Relaxed structures from a DFT study of CH3C(O)CHC(CH2)O adsorbed on Si-terminated IrSi(011) (axes b < a < c)

They can include metastable forms and reference structures, such as a clean host or a free molecule. Learned potentials proposed many of the starting structures, and made any amorphous part.

A slab (C5H6Ir48O2Si48), relaxed in rev-vdW-DF2 with the first 48 atoms held:
109
Lattice="13.176 0 0 -5.5698 11.9409 0 0 0 25" pbc="T T F"
Si 6.923 2.416 6
Si -0.296 2.818 6
Si 2.237 5.401 6
Si 8.194 5.803 6
Si -2.449 8.386 6
Si 3.507 8.788 6
Si 6.04 11.371 6
Si -1.179 11.774 6
Ir 0.398 0.6 6.788
Ir 4.62 2.107 6.788
Ir 8.888 3.585 6.788
Ir -0.066 5.092 6.788
Ir 4.201 6.571 6.788
Ir 8.423 8.078 6.788
Ir -0.485 9.556 6.788
Ir 3.737 11.063 6.788
Ir 6.696 0.194 7.05
Ir 10.963 1.672 7.05
Ir 2.009 3.179 7.05
Ir 6.277 4.657 7.05
Ir -2.677 6.164 7.05
Ir 1.59 7.643 7.05
Ir 5.812 9.15 7.05
Ir -3.096 10.628 7.05
Si 2.703 0.961 7.837
Si 8.66 1.364 7.837
Si 11.193 3.947 7.837
Si 3.973 4.349 7.837
Si 6.506 6.932 7.837
Si -0.713 7.334 7.837
Si 1.82 9.917 7.837
Si 7.777 10.319 7.837
Si 12.434 0.724 8.916
Si 5.215 1.126 8.916
Si 7.747 3.709 8.916
Si 0.528 4.111 8.916
Si 3.061 6.694 8.916
Si 9.018 7.096 8.916
Si -1.625 9.68 8.916
Si 4.331 10.082 8.916
Ir 10.131 0.415 9.704
Ir 1.222 1.894 9.704
Ir 5.444 3.401 9.704
Ir 9.712 4.879 9.704
Ir 0.758 6.386 9.704
Ir 5.025 7.864 9.704
Ir -3.929 9.371 9.704
Ir 0.339 10.849 9.704
Ir 7.516 1.503 9.907
Ir -1.376 2.969 9.905
Ir 7.133 5.967 9.876
Ir -1.862 7.462 9.91
Ir 2.427 8.944 9.945
Ir 6.636 10.451 9.909
Ir -2.262 11.936 9.913
Ir 2.835 4.509 9.961
Si 4.855 5.651 10.641
Si 9.506 2.648 10.722
Si -1.208 5.255 10.74
Si 7.305 8.235 10.747
Si 0.129 8.609 10.711
Si 2.627 11.237 10.703
Si -4.559 11.6 10.73
Si 3.504 2.265 10.764
Si 0.087 2.081 11.888
Si 6.077 2.455 11.909
Si 8.583 5.085 11.873
Si 1.312 5.41 11.855
Si 3.918 7.999 11.887
Si -3.27 8.404 11.892
Si -0.817 11.061 11.874
Si 5.24 11.388 11.879
Ir 6.237 4.803 12.412
Ir 6.823 0.238 12.545
Ir 10.943 1.796 12.561
Ir 2.119 3.176 12.578
Ir -2.55 6.207 12.619
Ir 1.624 7.715 12.629
Ir 5.926 9.156 12.579
Ir -3.109 10.749 12.554
Ir 3.558 5.665 12.652
Ir -1.012 8.774 12.741
Ir 3.284 10.228 12.719
Ir 4.182 1.305 12.807
Ir 8.334 2.833 12.758
Ir -0.546 4.268 12.759
Ir 7.949 7.245 12.796
Ir 7.461 11.77 12.781
Si 0.936 9.965 13.33
Si 9.068 0.573 13.373
Si 1.829 0.998 13.425
Si 10.301 3.989 13.424
Si 8.172 9.529 13.403
Si 5.629 6.89 13.528
Si 4.448 3.582 13.612
Si -0.335 6.567 13.596
C 1.75 7.142 14.745
C 2.64 5.932 14.753
H 2.048 5.021 14.889
C 4.01 5.721 15.034
O 0.412 6.678 15.104
O 4.962 6.718 15.112
C 4.452 4.319 15.399
H 3.159 8.632 15.469
C 2.17 8.223 15.721
H 1.429 9.039 15.737
H 5.457 4.322 15.836
H 3.74 3.825 16.075
H 2.211 7.793 16.738

A slab (C5H6Ir48O2Si48), relaxed in rev-vdW-DF2 with the first 48 atoms held:
109
Lattice="13.176 0 0 -5.5698 11.9409 0 0 0 25" pbc="T T F"
Si 6.923 2.416 6
Si -0.296 2.818 6
Si 2.237 5.401 6
Si 8.194 5.803 6
Si -2.449 8.386 6
Si 3.507 8.788 6
Si 6.04 11.371 6
Si -1.179 11.774 6
Ir 0.398 0.6 6.788
Ir 4.62 2.107 6.788
Ir 8.888 3.585 6.788
Ir -0.066 5.092 6.788
Ir 4.201 6.571 6.788
Ir 8.423 8.078 6.788
Ir -0.485 9.556 6.788
Ir 3.737 11.063 6.788
Ir 6.696 0.194 7.05
Ir 10.963 1.672 7.05
Ir 2.009 3.179 7.05
Ir 6.277 4.657 7.05
Ir -2.677 6.164 7.05
Ir 1.59 7.643 7.05
Ir 5.812 9.15 7.05
Ir -3.096 10.628 7.05
Si 2.703 0.961 7.837
Si 8.66 1.364 7.837
Si 11.193 3.947 7.837
Si 3.973 4.349 7.837
Si 6.506 6.932 7.837
Si -0.713 7.334 7.837
Si 1.82 9.917 7.837
Si 7.777 10.319 7.837
Si 12.434 0.724 8.916
Si 5.215 1.126 8.916
Si 7.747 3.709 8.916
Si 0.528 4.111 8.916
Si 3.061 6.694 8.916
Si 9.018 7.096 8.916
Si -1.625 9.68 8.916
Si 4.331 10.082 8.916
Ir 10.131 0.415 9.704
Ir 1.222 1.894 9.704
Ir 5.444 3.401 9.704
Ir 9.712 4.879 9.704
Ir 0.758 6.386 9.704
Ir 5.025 7.864 9.704
Ir -3.929 9.371 9.704
Ir 0.339 10.849 9.704
Ir 7.519 1.505 9.907
Ir -1.381 2.976 9.915
Ir 7.131 5.965 9.9
Ir -1.861 7.457 9.907
Ir 2.431 8.943 9.94
Ir 6.636 10.458 9.9
Ir -2.262 11.928 9.905
Ir 2.857 4.53 9.976
Si 3.512 2.263 10.718
Si 9.504 2.649 10.747
Si 4.877 5.64 10.694
Si 7.308 8.242 10.74
Si 0.135 8.623 10.688
Si 2.595 11.254 10.716
Si -4.567 11.605 10.729
Si -1.207 5.253 10.768
Si 3.939 8.048 11.841
Si 0.05 2.117 11.894
Si 6.119 2.455 11.879
Si 8.574 5.094 11.893
Si 1.326 5.453 11.877
Si -3.291 8.408 11.885
Si -0.773 11.043 11.897
Si 5.231 11.438 11.884
Ir 2.105 3.204 12.533
Ir 6.229 4.817 12.538
Ir 5.934 9.209 12.546
Ir -3.105 10.751 12.53
Ir 6.813 0.249 12.585
Ir 10.945 1.826 12.613
Ir -2.56 6.222 12.622
Ir 1.648 7.811 12.595
Ir 3.539 5.755 12.713
Ir -1.031 8.775 12.666
Ir 3.275 10.258 12.702
Ir 4.167 1.296 12.772
Ir 8.339 2.848 12.787
Ir -0.526 4.328 12.826
Ir 7.939 7.268 12.799
Ir 7.463 11.792 12.788
Si 9.054 0.58 13.411
Si 1.831 1.008 13.386
Si 4.387 3.572 13.373
Si 10.303 4.016 13.438
Si 8.175 9.554 13.411
Si 5.64 6.955 13.538
Si -0.319 6.623 13.592
Si 0.879 9.993 13.583
C 3.525 6.491 14.742
C 2.605 7.68 14.689
H 3.195 8.599 14.8
O 4.855 6.974 15.034
C 1.253 7.883 15.069
O 0.313 6.896 15.191
C 0.855 9.294 15.402
H 2.152 4.993 15.525
H 3.89 4.645 15.803
C 3.128 5.438 15.76
H -0.156 9.34 15.824
H 1.577 9.785 16.068
H 3.076 5.911 16.757

A slab (C5H6Ir48O2Si48), relaxed in rev-vdW-DF2 with the first 48 atoms held:
109
Lattice="13.176 0 0 -5.5698 11.9409 0 0 0 25" pbc="T T F"
Si 6.923 2.416 6
Si -0.296 2.818 6
Si 2.237 5.401 6
Si 8.194 5.803 6
Si -2.449 8.386 6
Si 3.507 8.788 6
Si 6.04 11.371 6
Si -1.179 11.774 6
Ir 0.398 0.6 6.788
Ir 4.62 2.107 6.788
Ir 8.888 3.585 6.788
Ir -0.066 5.092 6.788
Ir 4.201 6.571 6.788
Ir 8.423 8.078 6.788
Ir -0.485 9.556 6.788
Ir 3.737 11.063 6.788
Ir 6.696 0.194 7.05
Ir 10.963 1.672 7.05
Ir 2.009 3.179 7.05
Ir 6.277 4.657 7.05
Ir -2.677 6.164 7.05
Ir 1.59 7.643 7.05
Ir 5.812 9.15 7.05
Ir -3.096 10.628 7.05
Si 2.703 0.961 7.837
Si 8.66 1.364 7.837
Si 11.193 3.947 7.837
Si 3.973 4.349 7.837
Si 6.506 6.932 7.837
Si -0.713 7.334 7.837
Si 1.82 9.917 7.837
Si 7.777 10.319 7.837
Si 12.434 0.724 8.916
Si 5.215 1.126 8.916
Si 7.747 3.709 8.916
Si 0.528 4.111 8.916
Si 3.061 6.694 8.916
Si 9.018 7.096 8.916
Si -1.625 9.68 8.916
Si 4.331 10.082 8.916
Ir 10.131 0.415 9.704
Ir 1.222 1.894 9.704
Ir 5.444 3.401 9.704
Ir 9.712 4.879 9.704
Ir 0.758 6.386 9.704
Ir 5.025 7.864 9.704
Ir -3.929 9.371 9.704
Ir 0.339 10.849 9.704
Ir 7.519 1.51 9.869
Ir -1.381 2.973 9.916
Ir 2.838 4.508 9.888
Ir 7.109 5.957 9.919
Ir -1.851 7.474 9.905
Ir 2.427 8.934 9.909
Ir 6.641 10.463 9.914
Ir -2.265 11.912 9.901
Si 3.511 2.284 10.651
Si 9.491 2.647 10.74
Si -1.174 5.256 10.728
Si 7.303 8.245 10.739
Si 0.156 8.597 10.733
Si 2.652 11.215 10.706
Si 4.829 5.619 10.761
Si -4.578 11.616 10.77
Si 0.102 2.107 11.92
Si 6.078 2.535 11.91
Si 8.554 5.117 11.896
Si 1.434 5.492 11.88
Si 3.882 8.102 11.9
Si -3.274 8.444 11.877
Si -0.775 11.002 11.852
Si 5.252 11.442 11.909
Ir 6.844 0.287 12.414
Ir 2.166 3.227 12.434
Ir -3.116 10.789 12.543
Ir 4.174 1.246 12.617
Ir 10.956 1.837 12.59
Ir -2.545 6.231 12.569
Ir 1.577 7.835 12.64
Ir 5.938 9.235 12.589
Ir 6.252 4.816 12.651
Ir -1.037 8.814 12.728
Ir 8.339 2.868 12.804
Ir -0.496 4.315 12.779
Ir 3.65 5.841 12.786
Ir 7.971 7.311 12.798
Ir 3.255 10.286 12.796
Ir 7.507 11.866 12.867
Si 9.051 0.622 13.39
Si 10.331 4.026 13.395
Si -0.289 6.599 13.425
Si 5.626 7.008 13.426
Si 8.195 9.597 13.414
Si 1.935 1.068 13.593
Si 4.286 3.583 13.583
Si 0.921 10.055 13.566
H 5.862 1.081 15.126
O 0.395 10.507 15.174
C 4.869 0.646 15.262
O 2.511 1.25 15.275
C 3.807 1.598 15.346
H -2.104 9.607 15.332
C 4.137 3.031 15.474
C -0.715 11.206 15.452
H 3.32 3.61 15.919
H 5.089 3.21 15.991
C -1.819 10.406 16.041
H -2.696 11.013 16.287
H -1.434 9.904 16.945
